Relaxed structures from a DFT study of an O vacancy near the interface of amorphous Al2O3 on amorphous InGa3Zn2O8

They can include metastable forms and reference structures, such as a clean host or a free molecule. Learned potentials proposed many of the starting structures, and made any amorphous part.

A reaction's end (Al52Ga30H2In10O157Zn20, charge +2), relaxed in r2SCAN:
271
Lattice="11 0 0 0 11 0 0 0 25.3497" pbc="T T T"
Ga 8.261 3.922 0.25
O 7.84 9.379 0.201
O 0.26 9.894 0.287
In 2.482 3.873 0.409
O 5.478 7.129 0.448
Zn 7.503 0.32 0.655
Zn 3.587 0.666 0.699
Ga 5.499 5.231 0.932
Ga 9.555 9.098 0.933
Ga 3.391 7.302 1.008
O 8.87 5.503 1.075
O 5.838 3.239 1.176
O 3.639 5.43 1.166
O 1.484 7.714 1.208
In 10.936 6.185 1.263
O 8.959 2.863 1.607
O 3 2.293 1.673
Zn 10.901 2.866 1.716
O 3.267 10.089 1.732
O 0.345 0.991 1.772
Zn 1.418 9.684 1.912
O 8.965 10.568 2.111
O 6.256 0.387 2.167
O 0.724 4.477 2.341
O 9.828 7.797 2.333
Ga 6.039 2.132 2.602
O 5.986 5.574 2.749
Zn 8.235 6.425 2.714
O 3.93 7.801 2.758
O 7.188 8.049 2.937
Ga 10.262 0.376 3.165
Zn 8.692 3.711 3.281
Ga 5.605 7.329 3.388
Ga 3.842 9.886 3.448
In 7.277 10.042 3.442
Ga 2.824 2.031 3.459
O 0.357 9.834 3.604
O 4.648 2.586 3.841
O 7.269 2.494 3.934
Zn 4.761 4.622 3.871
O 0.92 6.736 3.881
Ga 10.671 8.079 3.968
O 2.865 0.364 4.138
Ga 1.251 4.833 4.077
O 10.008 1.891 4.259
O 8.703 5.303 4.266
Zn 2.763 7.159 4.295
O 5.418 9.749 4.375
O 1.754 2.975 4.574
O 3.101 5.247 4.66
O 8.668 10.711 4.892
O 2.955 8.922 5.025
Zn 1.593 10.35 5.119
Ga 8.316 1.559 5.19
O 5.205 7.243 5.201
Ga 5.511 2.503 5.533
O 5.913 4.319 5.586
O 10.025 8.034 5.659
Zn 10.725 2.922 5.846
O 0.522 4.726 5.83
Ga 4.612 8.869 5.979
O 6.66 1.179 6.085
In 7.823 5.044 6.181
Zn 4.812 5.863 6.425
O 8.76 2.919 6.47
In 2.456 3.896 6.517
Zn 10.763 6.358 6.593
O 4.078 2.483 6.718
In 9.146 9.633 6.689
O 0.56 10.317 6.695
O 4.548 10.473 6.978
O 7.119 9.21 7.223
O 0.987 2.479 7.419
Ga 6.324 10.852 7.358
O 9.182 5.806 7.475
O 1.309 7.089 7.531
Zn 1.547 0.613 7.738
O 3.631 5.127 7.749
O 6.328 6.027 7.671
O 4.228 8.077 7.793
Ga 0.851 8.788 7.805
O 8.892 0.322 8.046
Ga 4.469 1.964 8.43
In 8.067 2.264 8.448
O 10.118 8.973 8.553
O 6.153 1.205 8.68
Zn 2.903 6.741 8.697
Ga 3.884 9.824 8.666
In 6.2 7.863 8.77
O 3.175 0.783 8.886
O 2.053 9.58 8.898
Ga 5.498 4.865 8.973
O 7.173 4.027 9.144
Ga 0.419 2.766 9.185
Zn 8.806 5.17 9.227
O 9.7 3.269 9.489
O 5.497 9.739 9.637
O 0.289 0.91 9.698
O 4.548 3.331 9.656
Ga 9.644 10.934 9.743
O 1.66 3.987 9.815
O 4.879 6.334 9.979
O 7.775 7.387 10.029
Ga 9.501 7.967 9.969
Zn 1.936 0.078 10.349
O 10.053 6.275 10.393
Zn 6.351 0.274 10.529
O 8.261 1.027 10.541
O 2.129 6.978 10.641
Ga 3.133 3.399 10.813
In 0.771 5.454 11.138
O 9.803 9.521 11.051
O 2.992 9.843 11.335
O 2.556 1.789 11.526
In 9.191 2.636 11.576
Zn 7.873 6.313 11.73
Ga 4.46 6.392 11.772
Ga 2.198 8.335 11.919
O 0.027 3.579 11.97
O 5.416 1.009 12.087
O 3.589 4.691 12.07
O 8.247 4.455 12.162
Zn 3.753 0.176 12.497
O 6.111 6.854 12.478
O 10.436 1.071 12.691
Ga 1.21 1.573 12.787
Ga 9.855 9.162 12.9
O 3.526 7.517 12.979
O 8.539 7.857 13.028
O 0.646 8.407 13.067
O 0.669 5.698 13.284
Ga 6.274 1.849 13.43
O 2.074 0.098 13.549
Ga 6.775 8.196 13.583
O 8.133 2.04 13.674
O 6.076 3.646 13.705
Al 0.127 4.095 13.677
Zn 4.195 4.135 13.784
O 6.572 10 13.816
Al 7.883 4.115 13.853
O 1.32 2.853 14.072
Al 0.72 7.093 14.307
Ga 9.674 1.045 14.392
O 9.639 10.14 14.524
O 9.607 4.048 14.567
O 7.522 5.618 14.824
Al 3.772 7.505 14.792
O 4.239 5.713 15.022
O 5.558 1.367 15.167
O 5.79 7.645 15.161
O 3.447 9.288 15.165
Al 2.081 10.473 15.177
O 2.128 6.816 15.289
Al 6.359 10.799 15.298
O 10.344 7.32 15.363
O 3.33 3.433 15.534
Al 5.897 5.797 15.66
Al 1.562 2.531 15.843
Al 8.781 6.535 15.781
O 10.549 1.877 15.85
Al 2.587 5.155 15.907
H 7.904 0.278 16.032
Al 10.001 9.016 16.009
O 0.733 9.652 16.049
O 2.349 0.958 16.076
O 0.887 4.275 16.096
O 8.284 8.274 16.147
Al 4.805 2.69 16.251
Al 9.946 3.613 16.347
O 5.844 4.12 16.516
O 5.768 9.859 16.649
O 8.184 2.878 16.771
Al 6.619 8.197 16.83
Al 4.093 9.299 16.834
O 9.073 5.183 16.921
O 4.185 7.611 17.144
O 6.786 6.356 17.19
Al 7.408 4.405 17.325
Al 8.122 1.297 17.422
H 6.186 0.089 17.635
O 4.337 1.914 17.739
O 2.726 5.301 17.656
O 2.936 10.178 17.683
O 1.618 2.534 17.816
Al 1.202 9.587 17.809
Al 2.72 0.992 17.969
O 10.273 9.096 18.104
O 6.598 0.816 18.157
O 10.346 3.424 18.188
Al 1.29 4.333 18.281
Al 2.988 6.955 18.262
O 1.498 7.917 18.266
O 9.437 0.782 18.425
Al 0.006 1.8 18.55
O 0.951 0.199 18.581
O 0.205 5.7 18.568
O 6.911 8.477 18.557
Al 9.559 5.02 18.946
Al 7.326 6.753 18.976
Al 10.837 7.388 18.973
O 7.604 4.695 19.061
O 9.073 6.825 19.084
Al 5.122 1.508 19.324
Al 9.525 10.228 19.349
O 3.419 0.824 19.744
O 4.681 9.148 19.713
Al 6.384 9.646 19.845
O 3.514 6.725 19.915
O 1.911 4.21 20.073
O 6.034 6.34 20.11
O 6.056 2.797 20.185
O 0.493 1.871 20.268
O 8.067 10.101 20.259
Al 1.033 0.133 20.478
O 5.838 0.337 20.516
Al 6.209 4.587 20.527
O 2.035 9.65 20.535
O 9.871 4.692 20.672
O 0.223 7.43 20.709
Al 3.719 10.252 20.729
Al 4.932 7.62 20.844
O 10.484 10.328 20.794
Al 2.973 5.394 20.886
Al 1.341 2.999 21.251
O 4.424 4.487 21.373
O 6.415 8.658 21.424
Al 6.712 1.638 21.537
Al 0.11 5.777 21.576
Al 1.738 8.113 21.564
O 8.363 2.346 21.945
O 3.587 8.373 21.925
O 7.257 4.841 22.011
O 1.866 6.221 21.988
Al 7.763 9.635 21.969
Al 8.932 4.197 22.104
O 1.094 0.368 22.269
O 2.716 2.425 22.263
O 0.465 3.958 22.411
O 3.978 10.944 22.464
Al 4.201 3.292 22.642
Al 10.704 10.195 22.623
O 7.106 0.121 22.779
O 5.683 2.357 22.836
O 9.825 5.949 22.831
O 9.202 9.061 22.788
O 5.129 6.604 22.876
Al 2.546 0.807 23.053
O 0.863 8.813 23.059
Al 6.598 5.815 23.341
Al 4.238 7.976 23.501
Al 5.434 10.868 23.512
Al 8.758 1.731 23.575
Al 9.313 7.442 23.572
O 10.064 0.557 23.913
O 9.305 3.588 23.934
O 7.604 7.146 23.967
Al 0.072 3.977 24.091
O 5.458 9.179 24.078
O 4.098 3.499 24.397
O 2.921 7.971 24.643
O 2.15 0.546 24.711
Al 5.741 2.6 24.748
O 6.621 4.633 24.732
Al 1.094 8.376 24.802
O 5.162 0.871 24.934
O 7.555 1.958 24.871
O 0.93 5.187 25.008
O 10.311 7.69 25.012
Al 6.631 8.225 25.026
O 0.586 2.618 25.107
Al 0.454 0.757 25.268

A reaction's end (Al52Ga30H2In10O157Zn20, charge +2), relaxed in r2SCAN:
271
Lattice="11 0 0 0 11 0 0 0 25.3497" pbc="T T T"
O 7.868 9.396 0.194
Ga 8.277 3.939 0.256
O 0.279 9.91 0.283
In 2.494 3.881 0.411
O 5.48 7.136 0.376
Zn 7.555 0.347 0.671
Zn 3.604 0.677 0.706
Ga 5.509 5.243 0.928
Ga 9.576 9.106 0.937
Ga 3.409 7.32 0.984
O 3.652 5.449 1.138
O 8.887 5.523 1.063
O 5.866 3.254 1.175
O 1.509 7.731 1.181
In 10.961 6.199 1.273
O 8.97 2.874 1.609
O 3.02 2.304 1.674
Zn 10.911 2.874 1.719
O 3.283 10.092 1.722
O 0.357 1.001 1.776
Zn 1.431 9.7 1.915
O 8.986 10.579 2.113
O 6.276 0.389 2.155
O 0.751 4.477 2.33
O 9.848 7.804 2.333
Ga 6.052 2.132 2.601
O 5.991 5.589 2.737
Zn 8.25 6.417 2.724
O 3.953 7.805 2.734
O 7.201 8.052 2.903
Ga 10.279 0.383 3.18
Zn 8.708 3.686 3.308
Ga 5.622 7.344 3.393
Ga 3.853 9.879 3.444
In 7.29 10.044 3.438
Ga 2.838 2.03 3.461
O 0.374 9.837 3.609
O 4.661 2.575 3.84
O 0.936 6.733 3.844
O 7.284 2.469 3.934
Zn 4.79 4.618 3.88
Ga 10.693 8.077 3.975
O 2.872 0.355 4.129
Ga 1.271 4.826 4.074
O 10.007 1.894 4.273
O 8.69 5.292 4.274
Zn 2.782 7.151 4.271
O 5.434 9.725 4.361
O 1.766 2.971 4.574
O 3.115 5.246 4.645
O 8.682 10.694 4.896
O 2.974 8.91 5.012
Zn 1.616 10.34 5.137
Ga 8.311 1.538 5.211
O 5.217 7.23 5.196
Ga 5.501 2.475 5.547
O 5.91 4.29 5.585
O 10.048 8.017 5.665
O 0.527 4.726 5.819
Zn 10.694 2.941 5.881
Ga 4.63 8.856 5.984
O 6.651 1.147 6.09
In 7.81 5.03 6.204
Zn 4.804 5.85 6.42
O 8.745 2.899 6.487
In 2.444 3.875 6.528
Zn 10.769 6.34 6.627
O 4.06 2.454 6.72
In 9.13 9.598 6.696
O 0.579 10.299 6.711
O 4.551 10.458 6.982
O 7.103 9.172 7.216
O 0.958 2.489 7.444
Ga 6.33 10.828 7.392
O 9.19 5.767 7.487
O 1.312 7.064 7.574
O 3.628 5.102 7.741
O 6.319 6.004 7.659
Zn 1.51 0.623 7.753
O 4.231 8.059 7.782
Ga 0.846 8.769 7.827
O 8.84 0.287 8.052
Ga 4.443 1.937 8.436
In 8.047 2.249 8.479
O 10.101 8.943 8.551
O 6.131 1.192 8.693
Zn 2.933 6.726 8.709
Ga 3.875 9.801 8.668
In 6.194 7.824 8.787
O 3.147 0.75 8.885
O 2.054 9.516 8.941
Ga 5.479 4.838 8.978
O 7.156 4.018 9.141
Ga 0.389 2.761 9.228
Zn 8.809 5.161 9.258
O 9.665 3.245 9.517
O 5.504 9.721 9.625
O 0.255 0.881 9.689
O 4.515 3.302 9.662
O 1.654 3.966 9.834
Ga 9.604 10.911 9.75
O 4.868 6.311 9.962
O 7.788 7.267 10.015
Ga 9.495 7.924 9.976
Zn 1.896 0.042 10.351
O 10.144 6.267 10.356
Zn 6.308 0.275 10.56
O 8.236 1.004 10.554
Ga 3.114 3.348 10.843
O 2.306 6.93 10.755
O 9.758 9.489 11.044
In 0.826 5.451 11.17
O 2.993 9.847 11.345
O 2.471 1.755 11.54
In 9.147 2.6 11.635
Ga 4.29 6.409 11.745
Zn 7.741 6.237 11.752
O 10.961 3.609 11.96
Ga 2.227 8.363 12.005
O 5.384 1.043 12.091
O 3.553 4.654 12.085
O 8.136 4.392 12.202
O 5.991 6.818 12.446
Zn 3.7 0.229 12.474
O 10.356 1.104 12.804
Ga 1.144 1.528 12.853
Ga 9.813 9.097 12.886
O 8.429 7.848 13.001
O 0.614 8.356 13.027
O 3.488 7.52 13.101
O 0.748 5.66 13.315
Ga 6.648 8.192 13.502
O 2.039 0.077 13.581
Ga 6.243 1.663 13.574
O 8.079 2.008 13.747
Al 0.096 4.085 13.663
Zn 4.202 4.148 13.795
O 6.238 9.948 13.78
O 6.016 3.495 13.869
Al 7.815 4.016 13.904
O 1.306 2.871 14.066
Al 0.771 7.082 14.3
Ga 9.56 0.982 14.546
O 9.658 10.059 14.485
O 9.585 4.065 14.574
O 7.482 5.563 14.838
Al 3.795 7.584 14.968
O 3.629 9.473 15.006
O 5.261 1.18 15.139
O 4.217 5.732 15.081
Al 5.189 10.367 15.092
O 5.79 7.639 15.18
Al 2.139 10.482 15.238
O 10.355 7.283 15.298
O 2.124 6.884 15.374
O 3.293 3.452 15.544
Al 5.878 5.768 15.692
Al 8.801 6.488 15.708
Al 1.521 2.551 15.839
O 10.6 1.919 15.893
Al 2.583 5.166 15.91
H 8.367 0.374 15.981
Al 10.016 8.98 15.95
O 0.763 9.61 16.025
O 2.336 1.001 16.078
O 0.873 4.305 16.128
O 8.335 8.215 16.139
Al 4.763 2.655 16.203
Al 9.951 3.636 16.355
O 5.825 4.078 16.552
Al 6.678 8.237 16.744
O 5.685 9.816 16.71
O 8.215 2.898 16.779
O 9.069 5.206 16.931
O 4.064 7.653 17.147
O 6.742 6.354 17.203
Al 8.212 1.273 17.348
Al 7.404 4.39 17.322
H 6.252 0.136 17.434
O 2.915 10.19 17.562
O 4.354 1.892 17.724
O 2.713 5.272 17.67
O 1.625 2.546 17.836
Al 4.32 9.255 17.75
Al 1.197 9.588 17.782
Al 2.719 1.011 17.948
O 6.67 0.76 18.082
O 10.285 9.114 18.106
O 10.377 3.468 18.21
Al 1.243 4.338 18.255
Al 2.918 6.903 18.264
O 1.498 7.946 18.333
O 9.462 0.844 18.488
O 6.872 8.48 18.511
O 0.965 0.201 18.58
Al 0.023 1.824 18.552
O 0.205 5.746 18.574
Al 9.561 5.048 18.944
Al 7.322 6.764 18.929
Al 10.815 7.425 18.99
O 7.619 4.687 19.06
O 9.058 6.85 19.105
Al 5.162 1.504 19.278
Al 9.571 10.271 19.339
O 4.678 9.339 19.482
O 3.442 0.827 19.734
Al 6.441 9.705 19.772
O 3.578 6.751 19.905
O 1.904 4.248 20.073
O 6.09 6.328 20.119
O 6.078 2.791 20.171
O 8.11 10.079 20.238
O 0.521 1.886 20.273
Al 1.063 0.154 20.471
O 5.872 0.346 20.492
Al 6.272 4.57 20.494
O 2.072 9.671 20.533
O 9.887 4.715 20.675
O 0.218 7.454 20.727
Al 3.748 10.281 20.756
O 10.516 10.342 20.796
Al 2.994 5.406 20.857
Al 5.024 7.476 20.997
Al 1.357 3.026 21.245
O 6.366 8.715 21.331
O 4.449 4.511 21.369
Al 6.739 1.649 21.522
Al 1.747 8.142 21.541
Al 0.135 5.796 21.573
O 8.384 2.364 21.942
O 3.676 8.456 21.858
Al 7.762 9.637 21.94
O 7.272 4.845 22.012
O 1.913 6.271 21.965
Al 8.955 4.218 22.105
O 1.12 0.379 22.269
O 2.731 2.448 22.256
O 0.499 3.996 22.414
O 4.002 10.983 22.472
Al 4.223 3.301 22.629
Al 10.718 10.215 22.614
O 7.122 0.128 22.749
O 5.699 2.353 22.827
O 9.847 5.962 22.835
O 5.172 6.684 22.782
O 9.202 9.072 22.768
O 0.883 8.832 23.048
Al 2.56 0.839 23.058
Al 6.613 5.828 23.333
Al 4.262 8.054 23.483
Al 5.465 10.922 23.51
Al 8.788 1.757 23.572
Al 9.331 7.46 23.563
O 10.082 0.572 23.909
O 9.325 3.605 23.931
O 7.61 7.173 23.935
Al 0.091 4.002 24.092
O 5.501 9.219 24.055
O 4.12 3.521 24.384
O 2.942 8 24.608
O 2.168 0.568 24.714
Al 5.759 2.62 24.748
O 6.628 4.653 24.72
Al 1.106 8.396 24.792
O 5.176 0.898 24.94
O 7.575 1.972 24.861
O 0.951 5.209 25.008
O 10.325 7.71 25.005
Al 6.658 8.252 25.019
O 0.599 2.635 25.104
Al 0.471 0.771 25.27

A reaction's end (Al52Ga30H2In10O157Zn20, charge +2), relaxed in r2SCAN:
271
Lattice="11 0 0 0 11 0 0 0 25.3497" pbc="T T T"
Ga 8.276 3.926 0.235
O 7.862 9.401 0.194
O 0.27 9.912 0.278
In 2.475 3.898 0.421
O 5.481 7.146 0.376
Zn 7.524 0.346 0.662
Zn 3.587 0.694 0.701
Ga 5.505 5.254 0.922
Ga 9.573 9.113 0.925
O 8.882 5.517 1.048
Ga 3.413 7.332 0.969
O 3.648 5.462 1.139
O 5.85 3.267 1.182
In 10.953 6.205 1.247
O 1.51 7.735 1.165
O 8.963 2.88 1.612
O 3.007 2.317 1.677
Zn 10.901 2.881 1.718
O 3.277 10.107 1.721
O 0.347 1.006 1.774
Zn 1.427 9.703 1.901
O 8.981 10.58 2.111
O 6.274 0.398 2.169
O 0.752 4.488 2.317
O 9.848 7.806 2.321
Ga 6.051 2.143 2.6
O 5.994 5.599 2.731
Zn 8.246 6.425 2.698
O 3.955 7.819 2.725
O 7.205 8.059 2.906
Ga 10.274 0.385 3.175
Zn 8.694 3.711 3.292
Ga 5.623 7.353 3.385
Ga 3.854 9.892 3.438
In 7.295 10.049 3.437
Ga 2.836 2.036 3.462
O 0.373 9.84 3.602
O 4.659 2.589 3.838
O 0.938 6.744 3.842
O 7.279 2.49 3.938
Zn 4.789 4.63 3.868
Ga 10.688 8.082 3.965
O 2.875 0.364 4.136
Ga 1.269 4.84 4.061
O 10.012 1.897 4.27
O 8.698 5.313 4.261
Zn 2.785 7.16 4.253
O 5.434 9.731 4.357
O 1.76 2.981 4.569
O 3.115 5.254 4.632
O 8.685 10.705 4.894
O 2.974 8.914 5.008
Zn 1.611 10.338 5.126
Ga 8.321 1.553 5.201
O 5.223 7.235 5.192
Ga 5.518 2.494 5.534
O 5.919 4.312 5.579
O 10.059 8.033 5.664
O 0.53 4.742 5.81
Zn 10.712 2.949 5.858
Ga 4.63 8.862 5.971
O 6.664 1.164 6.083
In 7.823 5.048 6.185
Zn 4.814 5.861 6.421
O 8.755 2.921 6.476
In 2.458 3.892 6.505
Zn 10.779 6.354 6.617
O 4.075 2.469 6.707
In 9.149 9.618 6.693
O 0.585 10.304 6.712
O 4.565 10.464 6.971
O 7.126 9.188 7.225
O 0.978 2.502 7.427
Ga 6.343 10.84 7.374
O 9.19 5.797 7.475
O 1.303 7.073 7.599
Zn 1.528 0.636 7.734
O 3.626 5.117 7.729
O 6.33 6.01 7.665
O 4.242 8.066 7.774
Ga 0.851 8.782 7.837
O 8.867 0.313 8.037
Ga 4.457 1.948 8.42
In 8.062 2.267 8.46
O 10.111 8.983 8.581
O 6.146 1.203 8.68
Zn 2.94 6.732 8.708
Ga 3.89 9.81 8.652
In 6.204 7.839 8.781
O 3.162 0.76 8.869
O 2.074 9.523 8.937
Ga 5.503 4.852 8.984
Ga 0.414 2.774 9.204
O 7.179 4.03 9.165
Zn 8.819 5.191 9.243
O 9.693 3.268 9.495
O 4.533 3.317 9.644
O 5.508 9.729 9.624
O 0.28 0.895 9.671
Ga 9.631 10.917 9.735
O 1.661 3.982 9.843
O 4.857 6.322 9.957
O 7.796 7.286 10.017
Ga 9.502 7.949 10.002
Zn 1.915 0.045 10.335
O 10.14 6.284 10.37
Zn 6.326 0.287 10.539
O 8.256 1.021 10.533
Ga 3.139 3.374 10.827
O 2.294 6.939 10.778
O 9.763 9.513 11.07
In 0.819 5.458 11.185
O 2.981 9.846 11.354
O 2.521 1.769 11.515
In 9.164 2.632 11.578
Ga 4.288 6.426 11.745
Zn 7.749 6.253 11.75
O 10.966 3.62 11.982
Ga 2.215 8.371 12.032
O 5.407 1.036 12.077
O 3.572 4.662 12.088
O 8.158 4.401 12.195
O 5.999 6.837 12.43
Zn 3.73 0.213 12.467
O 10.418 1.076 12.688
Ga 1.198 1.551 12.805
Ga 9.802 9.136 12.92
O 8.432 7.881 13.015
O 3.489 7.524 13.108
O 0.599 8.385 13.074
O 0.712 5.674 13.336
Ga 6.645 8.205 13.505
O 2.055 0.098 13.572
Ga 6.27 1.618 13.573
Al 0.088 4.09 13.696
O 8.111 1.947 13.757
O 6.053 3.463 13.839
Zn 4.249 4.144 13.786
O 6.238 9.965 13.784
Al 7.817 4.017 13.886
O 1.282 2.849 14.067
Al 0.757 7.09 14.331
Ga 9.691 1.032 14.402
O 9.56 3.992 14.588
O 9.61 10.127 14.554
O 7.488 5.564 14.815
Al 3.801 7.586 14.979
O 3.624 9.474 14.984
O 5.263 1.181 15.133
O 4.221 5.722 15.07
Al 5.182 10.367 15.103
O 5.796 7.618 15.161
Al 2.145 10.482 15.223
O 10.35 7.264 15.348
O 2.129 6.877 15.374
O 3.299 3.442 15.527
Al 5.886 5.773 15.679
Al 8.78 6.473 15.74
Al 1.552 2.554 15.831
O 10.553 1.86 15.869
Al 2.59 5.16 15.895
Al 10.021 8.967 16
O 0.773 9.597 16.007
O 2.342 0.998 16.072
O 0.87 4.28 16.105
O 8.329 8.213 16.128
H 8.128 0.148 16.199
Al 4.762 2.639 16.207
Al 9.9 3.544 16.37
O 5.819 4.082 16.522
H 7.462 10.93 16.496
Al 6.674 8.24 16.741
O 5.699 9.771 16.667
O 8.098 2.759 16.906
O 9.021 5.115 16.909
O 4.07 7.665 17.128
O 6.756 6.354 17.2
Al 7.367 4.359 17.346
O 2.927 10.187 17.544
O 4.369 1.904 17.737
O 2.715 5.27 17.654
Al 4.356 9.279 17.736
O 1.617 2.537 17.821
Al 1.223 9.576 17.765
Al 2.733 1.006 17.944
Al 7.949 1.349 17.872
O 10.274 9.093 18.067
O 10.338 3.411 18.196
Al 1.259 4.327 18.244
Al 2.934 6.906 18.245
O 1.492 7.926 18.305
O 6.567 0.554 18.468
O 9.457 0.795 18.491
Al 0.025 1.79 18.544
O 0.182 5.703 18.531
O 6.922 8.516 18.504
O 0.96 0.181 18.56
Al 9.544 5.011 18.943
Al 7.323 6.811 18.932
Al 10.826 7.385 18.963
O 7.614 4.644 19.073
O 9.063 6.821 19.07
Al 5.141 1.449 19.315
Al 9.585 10.222 19.35
O 4.704 9.367 19.461
O 3.4 0.835 19.73
Al 6.463 9.895 19.653
O 3.587 6.761 19.884
O 1.907 4.255 20.061
O 6.095 6.326 20.1
O 6.077 2.768 20.183
O 0.529 1.873 20.258
O 8.117 10.19 20.268
Al 1.102 0.141 20.462
Al 6.265 4.564 20.497
O 2.121 9.677 20.531
O 5.697 0.331 20.71
O 9.89 4.697 20.669
O 0.239 7.431 20.693
Al 3.008 5.419 20.846
Al 3.819 10.31 20.79
O 10.564 10.287 20.77
Al 5.059 7.533 20.949
Al 1.357 3.025 21.231
O 6.389 8.748 21.27
O 4.449 4.505 21.366
Al 1.768 8.149 21.52
Al 6.692 1.657 21.565
Al 0.147 5.788 21.571
O 3.704 8.466 21.839
O 8.357 2.359 21.933
Al 7.735 9.661 21.93
O 7.27 4.846 22.007
O 1.928 6.278 21.957
Al 8.946 4.206 22.099
O 1.095 0.385 22.265
O 2.721 2.446 22.254
O 0.51 4 22.404
Al 4.2 3.313 22.642
Al 10.713 10.204 22.597
O 3.947 10.964 22.556
O 9.189 9.077 22.742
O 7.151 0.157 22.812
O 9.851 5.97 22.818
O 5.187 6.695 22.764
O 5.678 2.374 22.861
O 0.881 8.825 23.029
Al 2.523 0.846 23.075
Al 6.613 5.832 23.325
Al 9.33 7.467 23.542
Al 4.272 8.059 23.462
Al 5.45 10.931 23.527
Al 8.736 1.709 23.554
O 10.062 0.563 23.905
O 9.314 3.603 23.909
O 7.616 7.168 23.936
O 5.514 9.22 24.042
Al 0.078 3.998 24.079
O 4.093 3.528 24.397
O 2.95 8.011 24.592
O 2.138 0.586 24.731
O 6.612 4.656 24.716
Al 5.741 2.636 24.762
Al 1.108 8.4 24.775
O 7.567 1.995 24.874
O 5.184 0.903 24.968
O 0.94 5.211 24.991
O 10.321 7.717 24.988
Al 6.662 8.252 25.008
O 0.574 2.641 25.106
Al 0.441 0.778 25.269
